Relaxed surfaces of Bi3Pd3O11 (Pn-3)

Miller indices refer to the conventional cell with roughly a = 9.4 Å. A slab's termination, or an adsorbate's site, needn't be the most stable one. Unless it was free, the lattice is the bulk crystal's, which may come from another functional.

A (100) slab (12 Bi, 44 O and 12 Pd atoms, net moment 1.9 μB), relaxed in RPBE with the first 41 atoms held:
68
Lattice="9.5365 0 0 0 9.5365 0 0 0 23.8604" pbc="T T F"
O 2.876 5.424 5.676
O 1.892 8.88 5.676
Pd 2.384 7.152 6.208
O 8.802 2.297 6.569
O 5.503 2.471 6.569
Bi 9.48 0.131 7.027
Bi 4.825 4.637 7.027
O 0.738 7.148 7.273
O 4.03 7.157 7.273
O 7.212 0.375 7.648
O 7.093 4.393 7.648
Pd 7.152 2.384 7.756
O 7.152 7.152 7.946
Bi 4.072 1.193 8.044
Bi 0.696 3.575 8.044
O 1.369 1.384 8.191
O 3.399 3.384 8.191
O 5.132 5.55 9.199
O 9.173 8.754 9.199
O 5.791 2.384 9.251
O 8.513 2.384 9.251
O 9.173 5.55 9.303
Pd 7.152 5.655 9.251
O 2.384 5.791 9.251
Pd 0.887 7.152 9.251
Pd 3.881 7.152 9.251
O 2.384 8.513 9.251
Pd 7.152 8.65 9.251
O 5.132 8.754 9.303
O 3.367 1.402 10.234
O 1.402 3.367 10.234
Bi 1.115 1.115 10.52
Bi 3.653 3.653 10.52
O 7.152 7.152 10.612
Pd 7.152 2.384 10.748
O 7.1 0.364 10.853
O 7.204 4.405 10.853
O 0.782 7.1 11.272
O 3.986 7.204 11.272
Bi 4.768 0 11.635
Bi 0 4.768 11.635
O 5.599 2.319 11.989
O 8.705 2.449 11.989
O 2.331 5.129 12.41
O 2.437 9.175 12.41
O 2.384 2.384 12.495
Pd 2.384 7.152 12.542
Bi 5.439 6.013 13.096
O 8.152 6.071 13.106
O 6.153 8.234 13.106
Bi 8.866 8.292 13.096
Pd 2.372 0.94 13.978
O 4.385 0.858 13.976
Pd 2.396 3.828 13.978
O 0.384 3.91 13.976
O 3.761 7.063 13.965
O 1.007 7.242 13.965
O 0.394 0.789 14.085
Pd 8.665 2.324 14.086
Pd 5.64 2.445 14.086
O 4.375 3.979 14.085
O 7.091 1.117 14.519
O 7.214 3.651 14.519
Bi 8.235 5.713 15.204
O 6.119 6.269 15.201
O 8.186 8.036 15.201
Bi 6.07 8.592 15.204
O 2.384 2.384 15.306

A (100) slab (12 Bi, 44 O and 12 Pd atoms, net moment 2 μB), relaxed in RPBE with the first 39 atoms held:
68
Lattice="9.5365 0 0 0 9.5365 0 0 0 23.8604" pbc="T T F"
O 2.384 2.384 6.05
Bi 8.232 5.71 6.157
O 6.117 6.27 6.159
O 8.188 8.035 6.159
Bi 6.073 8.595 6.157
O 7.091 1.117 6.852
O 7.214 3.652 6.852
O 0.395 0.785 7.261
Pd 8.669 2.323 7.277
Pd 5.635 2.445 7.277
O 4.373 3.983 7.261
Pd 2.372 0.937 7.375
O 4.384 0.854 7.374
Pd 2.396 3.832 7.375
O 0.384 3.914 7.374
O 3.757 7.065 7.408
O 1.012 7.24 7.408
Bi 5.436 6.01 8.261
O 8.152 6.072 8.254
O 6.153 8.233 8.254
Bi 8.869 8.294 8.261
Pd 2.384 7.152 8.838
O 2.384 2.384 8.852
O 2.332 5.132 8.943
O 2.436 9.173 8.943
O 5.55 2.332 9.361
O 8.754 2.436 9.361
Bi 4.768 0 9.725
Bi 0 4.768 9.725
O 0.782 7.1 10.089
O 3.986 7.204 10.089
O 7.1 0.364 10.507
O 7.204 4.405 10.507
Pd 7.152 2.384 10.612
O 7.152 7.152 10.748
Bi 1.115 1.115 10.84
Bi 3.653 3.653 10.84
O 3.367 1.402 11.127
O 1.402 3.367 11.127
O 9.166 5.523 12.005
O 5.139 8.781 12.005
O 5.726 2.386 12.132
O 8.579 2.382 12.132
Pd 7.161 5.664 12.085
O 2.416 5.816 12.114
Pd 0.892 7.134 12.097
Pd 3.876 7.171 12.097
O 2.352 8.489 12.114
Pd 7.144 8.641 12.085
O 5.132 5.54 12.181
O 9.173 8.765 12.181
O 1.377 1.376 13.185
O 3.392 3.392 13.185
Bi 4.077 1.216 13.33
Bi 0.692 3.552 13.33
O 7.152 7.152 13.395
Pd 7.152 2.384 13.592
O 7.197 0.373 13.692
O 7.108 4.395 13.692
O 0.737 7.119 14.076
O 4.032 7.186 14.076
Bi 9.465 0.119 14.33
Bi 4.84 4.649 14.33
O 8.787 2.288 14.79
O 5.518 2.48 14.79
Pd 2.384 7.152 15.141
O 2.897 5.436 15.679
O 1.871 8.869 15.679

A (100) slab with O added as an adsorbate (12 Bi, 45 O and 12 Pd atoms, net moment 2 μB), relaxed in RPBE with the first 41 atoms held:
69
Lattice="9.5365 0 0 0 9.5365 0 0 0 23.8604" pbc="T T F"
O 2.876 5.424 5.676
O 1.892 8.88 5.676
Pd 2.384 7.152 6.208
O 8.802 2.297 6.569
O 5.503 2.471 6.569
Bi 9.48 0.131 7.027
Bi 4.825 4.637 7.027
O 0.738 7.148 7.273
O 4.03 7.157 7.273
O 7.212 0.375 7.648
O 7.093 4.393 7.648
Pd 7.152 2.384 7.756
O 7.152 7.152 7.946
Bi 4.072 1.193 8.044
Bi 0.696 3.575 8.044
O 1.369 1.384 8.191
O 3.399 3.384 8.191
O 5.132 5.55 9.199
O 9.173 8.754 9.199
O 5.791 2.384 9.251
O 8.513 2.384 9.251
O 9.173 5.55 9.303
Pd 7.152 5.655 9.251
O 2.384 5.791 9.251
Pd 0.887 7.152 9.251
Pd 3.881 7.152 9.251
O 2.384 8.513 9.251
Pd 7.152 8.65 9.251
O 5.132 8.754 9.303
O 3.367 1.402 10.234
O 1.402 3.367 10.234
Bi 1.115 1.115 10.52
Bi 3.653 3.653 10.52
O 7.152 7.152 10.612
Pd 7.152 2.384 10.748
O 7.1 0.364 10.853
O 7.204 4.405 10.853
O 0.782 7.1 11.272
O 3.986 7.204 11.272
Bi 4.768 0 11.635
Bi 0 4.768 11.635
O 5.562 2.349 11.974
O 8.732 2.402 11.98
O 2.377 5.142 12.367
O 2.485 2.499 12.507
O 2.442 9.172 12.478
Pd 2.403 7.155 12.559
Bi 5.556 5.964 12.851
O 8.162 6.092 13.11
O 6.175 8.213 13.088
Bi 8.88 8.279 13.258
Pd 2.491 3.836 13.92
O 3.878 6.995 13.946
O 4.448 0.819 13.954
Pd 5.71 2.411 14.017
O 0.49 3.942 13.951
O 4.458 3.98 13.971
O 1.043 7.204 14.02
Pd 2.436 0.907 14.062
Pd 8.783 2.357 14.109
O 7.277 3.706 14.112
O 0.47 0.812 14.272
O 7.157 1.107 14.751
O 6.041 6.053 15.099
Bi 8.173 5.647 15.207
Bi 5.686 8.224 15.164
O 2.502 2.432 15.294
O 8.008 7.917 15.258
O 6.511 1.74 15.818

A (100) slab with O added as an adsorbate (12 Bi, 45 O and 12 Pd atoms, net moment 0.8 μB), relaxed in RPBE with the first 41 atoms held:
69
Lattice="9.5365 0 0 0 9.5365 0 0 0 23.8604" pbc="T T F"
O 2.876 5.424 5.676
O 1.892 8.88 5.676
Pd 2.384 7.152 6.208
O 8.802 2.297 6.569
O 5.503 2.471 6.569
Bi 9.48 0.131 7.027
Bi 4.825 4.637 7.027
O 0.738 7.148 7.273
O 4.03 7.157 7.273
O 7.212 0.375 7.648
O 7.093 4.393 7.648
Pd 7.152 2.384 7.756
O 7.152 7.152 7.946
Bi 4.072 1.193 8.044
Bi 0.696 3.575 8.044
O 1.369 1.384 8.191
O 3.399 3.384 8.191
O 5.132 5.55 9.199
O 9.173 8.754 9.199
O 5.791 2.384 9.251
O 8.513 2.384 9.251
O 9.173 5.55 9.303
Pd 7.152 5.655 9.251
O 2.384 5.791 9.251
Pd 0.887 7.152 9.251
Pd 3.881 7.152 9.251
O 2.384 8.513 9.251
Pd 7.152 8.65 9.251
O 5.132 8.754 9.303
O 3.367 1.402 10.234
O 1.402 3.367 10.234
Bi 1.115 1.115 10.52
Bi 3.653 3.653 10.52
O 7.152 7.152 10.612
Pd 7.152 2.384 10.748
O 7.1 0.364 10.853
O 7.204 4.405 10.853
O 0.782 7.1 11.272
O 3.986 7.204 11.272
Bi 4.768 0 11.635
Bi 0 4.768 11.635
O 5.588 2.335 11.994
O 8.699 2.484 11.969
O 2.469 9.181 12.299
O 2.356 5.139 12.521
O 2.493 2.422 12.616
Pd 2.391 7.194 12.57
Bi 8.353 8.368 12.996
Bi 5.255 5.715 13.145
O 6.105 8.125 13.07
O 8.352 6.104 13.195
O 0.301 0.773 13.669
Pd 2.276 0.797 13.916
O 4.351 0.727 14.005
Pd 8.619 2.31 13.99
Pd 2.327 3.745 14.035
O 0.35 3.879 13.971
O 3.815 7.025 14.009
Pd 5.613 2.348 14.118
O 7.113 1.022 14.311
O 4.303 3.88 14.251
O 1.218 7.734 14.269
O 7.174 3.607 14.54
O 1.929 8.607 15.002
O 5.984 6.102 15.198
O 7.923 7.985 15.166
Bi 5.685 8.376 15.155
O 2.197 2.241 15.295
Bi 8.112 5.715 15.266

A (100) slab with Cl added as an adsorbate (12 Bi, 1 Cl, 44 O and 12 Pd atoms, net moment 0.2 μB), relaxed in RPBE with the first 41 atoms held:
69
Lattice="9.5365 0 0 0 9.5365 0 0 0 23.8604" pbc="T T F"
O 2.876 5.424 5.676
O 1.892 8.88 5.676
Pd 2.384 7.152 6.208
O 8.802 2.297 6.569
O 5.503 2.471 6.569
Bi 9.48 0.131 7.027
Bi 4.825 4.637 7.027
O 0.738 7.148 7.273
O 4.03 7.157 7.273
O 7.212 0.375 7.648
O 7.093 4.393 7.648
Pd 7.152 2.384 7.756
O 7.152 7.152 7.946
Bi 4.072 1.193 8.044
Bi 0.696 3.575 8.044
O 1.369 1.384 8.191
O 3.399 3.384 8.191
O 5.132 5.55 9.199
O 9.173 8.754 9.199
O 5.791 2.384 9.251
O 8.513 2.384 9.251
O 9.173 5.55 9.303
Pd 7.152 5.655 9.251
O 2.384 5.791 9.251
Pd 0.887 7.152 9.251
Pd 3.881 7.152 9.251
O 2.384 8.513 9.251
Pd 7.152 8.65 9.251
O 5.132 8.754 9.303
O 3.367 1.402 10.234
O 1.402 3.367 10.234
Bi 1.115 1.115 10.52
Bi 3.653 3.653 10.52
O 7.152 7.152 10.612
Pd 7.152 2.384 10.748
O 7.1 0.364 10.853
O 7.204 4.405 10.853
O 0.782 7.1 11.272
O 3.986 7.204 11.272
Bi 4.768 0 11.635
Bi 0 4.768 11.635
O 5.589 2.318 11.98
O 8.699 2.445 11.986
O 2.428 9.219 12.316
O 2.291 5.177 12.53
Pd 2.37 7.197 12.539
O 2.349 2.44 12.651
Bi 8.784 8.291 13.034
Bi 5.41 5.994 13.146
O 8.172 6.061 13.105
O 6.158 8.228 13.118
Pd 2.309 0.933 13.917
O 3.782 7.202 13.923
O 0.998 7.39 13.932
O 0.327 0.785 13.97
O 4.31 0.857 13.962
Pd 8.584 2.322 14.047
O 0.29 3.911 13.96
Pd 5.563 2.444 14.102
Pd 2.297 3.861 14.126
O 4.312 3.97 14.149
O 7.035 1.123 14.489
O 7.157 3.655 14.509
Bi 8.279 5.704 15.212
O 6.119 6.28 15.211
O 8.186 8.041 15.174
Bi 6.077 8.563 15.234
O 2.272 2.288 15.323
Cl 2.152 5.204 16.034

A (100) slab with Cl added as an adsorbate (12 Bi, 1 Cl, 44 O and 12 Pd atoms, net moment 2 μB), relaxed in RPBE with the first 41 atoms held:
69
Lattice="9.5365 0 0 0 9.5365 0 0 0 23.8604" pbc="T T F"
O 2.876 5.424 5.676
O 1.892 8.88 5.676
Pd 2.384 7.152 6.208
O 8.802 2.297 6.569
O 5.503 2.471 6.569
Bi 9.48 0.131 7.027
Bi 4.825 4.637 7.027
O 0.738 7.148 7.273
O 4.03 7.157 7.273
O 7.212 0.375 7.648
O 7.093 4.393 7.648
Pd 7.152 2.384 7.756
O 7.152 7.152 7.946
Bi 4.072 1.193 8.044
Bi 0.696 3.575 8.044
O 1.369 1.384 8.191
O 3.399 3.384 8.191
O 5.132 5.55 9.199
O 9.173 8.754 9.199
O 5.791 2.384 9.251
O 8.513 2.384 9.251
O 9.173 5.55 9.303
Pd 7.152 5.655 9.251
O 2.384 5.791 9.251
Pd 0.887 7.152 9.251
Pd 3.881 7.152 9.251
O 2.384 8.513 9.251
Pd 7.152 8.65 9.251
O 5.132 8.754 9.303
O 3.367 1.402 10.234
O 1.402 3.367 10.234
Bi 1.115 1.115 10.52
Bi 3.653 3.653 10.52
O 7.152 7.152 10.612
Pd 7.152 2.384 10.748
O 7.1 0.364 10.853
O 7.204 4.405 10.853
O 0.782 7.1 11.272
O 3.986 7.204 11.272
Bi 4.768 0 11.635
Bi 0 4.768 11.635
O 5.608 2.295 11.971
O 8.713 2.439 11.997
O 2.305 5.154 12.346
O 2.413 2.515 12.536
Pd 2.347 7.147 12.539
O 2.434 9.181 12.49
Bi 5.881 6.009 12.82
O 8.133 6.099 13.076
O 6.032 8.217 13.129
Bi 8.99 8.541 13.222
O 4.496 4.002 13.732
Pd 2.499 3.909 13.929
O 4.465 0.849 13.977
Pd 5.712 2.446 14.009
O 0.437 3.966 14.016
O 0.955 7.241 13.955
Pd 2.473 0.955 14.054
Pd 8.729 2.359 14.145
O 0.482 0.823 14.227
O 3.649 6.915 14.193
O 7.143 1.107 14.527
O 7.254 3.684 14.486
O 6.215 6.281 15.09
Bi 8.319 5.723 15.173
O 8.243 8.087 15.231
Bi 6.129 8.587 15.224
O 2.57 2.472 15.292
Cl 2.974 5.909 15.359

A (100) slab with Cl added as an adsorbate (12 Bi, 1 Cl, 44 O and 12 Pd atoms, net moment 1 μB), relaxed in RPBE with the first 41 atoms held:
69
Lattice="9.5365 0 0 0 9.5365 0 0 0 23.8604" pbc="T T F"
O 2.876 5.424 5.676
O 1.892 8.88 5.676
Pd 2.384 7.152 6.208
O 8.802 2.297 6.569
O 5.503 2.471 6.569
Bi 9.48 0.131 7.027
Bi 4.825 4.637 7.027
O 0.738 7.148 7.273
O 4.03 7.157 7.273
O 7.212 0.375 7.648
O 7.093 4.393 7.648
Pd 7.152 2.384 7.756
O 7.152 7.152 7.946
Bi 4.072 1.193 8.044
Bi 0.696 3.575 8.044
O 1.369 1.384 8.191
O 3.399 3.384 8.191
O 5.132 5.55 9.199
O 9.173 8.754 9.199
O 5.791 2.384 9.251
O 8.513 2.384 9.251
O 9.173 5.55 9.303
Pd 7.152 5.655 9.251
O 2.384 5.791 9.251
Pd 0.887 7.152 9.251
Pd 3.881 7.152 9.251
O 2.384 8.513 9.251
Pd 7.152 8.65 9.251
O 5.132 8.754 9.303
O 3.367 1.402 10.234
O 1.402 3.367 10.234
Bi 1.115 1.115 10.52
Bi 3.653 3.653 10.52
O 7.152 7.152 10.612
Pd 7.152 2.384 10.748
O 7.1 0.364 10.853
O 7.204 4.405 10.853
O 0.782 7.1 11.272
O 3.986 7.204 11.272
Bi 4.768 0 11.635
Bi 0 4.768 11.635
O 5.596 2.331 12.001
O 8.696 2.479 11.969
O 2.473 9.158 12.355
O 2.361 5.115 12.461
Pd 2.426 7.156 12.536
O 2.439 2.346 12.66
Bi 8.42 8.286 12.819
O 8.278 6.078 13.145
O 6.17 8.192 13.086
Bi 5.33 5.777 13.209
O 0.298 0.775 13.674
Pd 2.29 0.841 13.962
Pd 8.616 2.317 14.028
Pd 2.327 3.782 14.028
O 0.339 3.9 13.972
O 3.809 7.046 13.959
O 4.357 0.785 14.057
Pd 5.598 2.404 14.182
O 4.3 3.935 14.249
O 1.128 7.396 14.196
O 7.07 1.081 14.516
O 7.186 3.652 14.568
O 8.095 8.02 15.099
Bi 8.162 5.722 15.243
O 6.059 6.213 15.232
Bi 5.992 8.598 15.182
O 2.198 2.298 15.322
Cl 1.802 8.422 15.336

A (100) slab (12 Bi, 44 O and 12 Pd atoms, net moment 3.2 μB), relaxed in RPBE with the first 41 atoms held:
68
Lattice="9.5365 0 0 0 9.5365 0 0 0 23.8604" pbc="T T F"
O 2.876 5.424 5.676
O 1.892 8.88 5.676
Pd 2.384 7.152 6.208
O 8.802 2.297 6.569
O 5.503 2.471 6.569
Bi 9.48 0.131 7.027
Bi 4.825 4.637 7.027
O 0.738 7.148 7.273
O 4.03 7.157 7.273
O 7.212 0.375 7.648
O 7.093 4.393 7.648
Pd 7.152 2.384 7.756
O 7.152 7.152 7.946
Bi 4.072 1.193 8.044
Bi 0.696 3.575 8.044
O 1.369 1.384 8.191
O 3.399 3.384 8.191
O 5.132 5.55 9.199
O 9.173 8.754 9.199
O 5.791 2.384 9.251
O 8.513 2.384 9.251
O 9.173 5.55 9.303
Pd 7.152 5.655 9.251
O 2.384 5.791 9.251
Pd 0.887 7.152 9.251
Pd 3.881 7.152 9.251
O 2.384 8.513 9.251
Pd 7.152 8.65 9.251
O 5.132 8.754 9.303
O 3.367 1.402 10.234
O 1.402 3.367 10.234
Bi 1.115 1.115 10.52
Bi 3.653 3.653 10.52
O 7.152 7.152 10.612
Pd 7.152 2.384 10.748
O 7.1 0.364 10.853
O 7.204 4.405 10.853
O 0.782 7.1 11.272
O 3.986 7.204 11.272
Bi 4.768 0 11.635
Bi 0 4.768 11.635
O 5.604 2.32 11.994
O 8.712 2.448 11.984
O 2.341 5.135 12.387
O 2.453 9.168 12.438
O 2.489 2.505 12.499
Pd 2.39 7.147 12.543
Bi 5.456 6.015 13.073
O 8.155 6.059 13.109
O 6.161 8.226 13.096
Bi 8.882 8.289 13.113
Pd 2.429 3.819 13.943
O 4.419 0.827 13.988
Pd 2.406 0.895 14.024
O 0.422 3.89 13.955
O 3.77 7.042 13.961
O 1.014 7.216 13.967
O 0.42 0.772 14.08
Pd 8.693 2.31 14.085
Pd 5.667 2.433 14.083
O 4.401 3.977 14.069
O 7.113 1.104 14.524
O 7.239 3.638 14.524
Bi 8.223 5.709 15.211
O 6.117 6.259 15.189
O 8.185 8.024 15.207
Bi 6.062 8.595 15.192
O 2.424 2.392 15.29
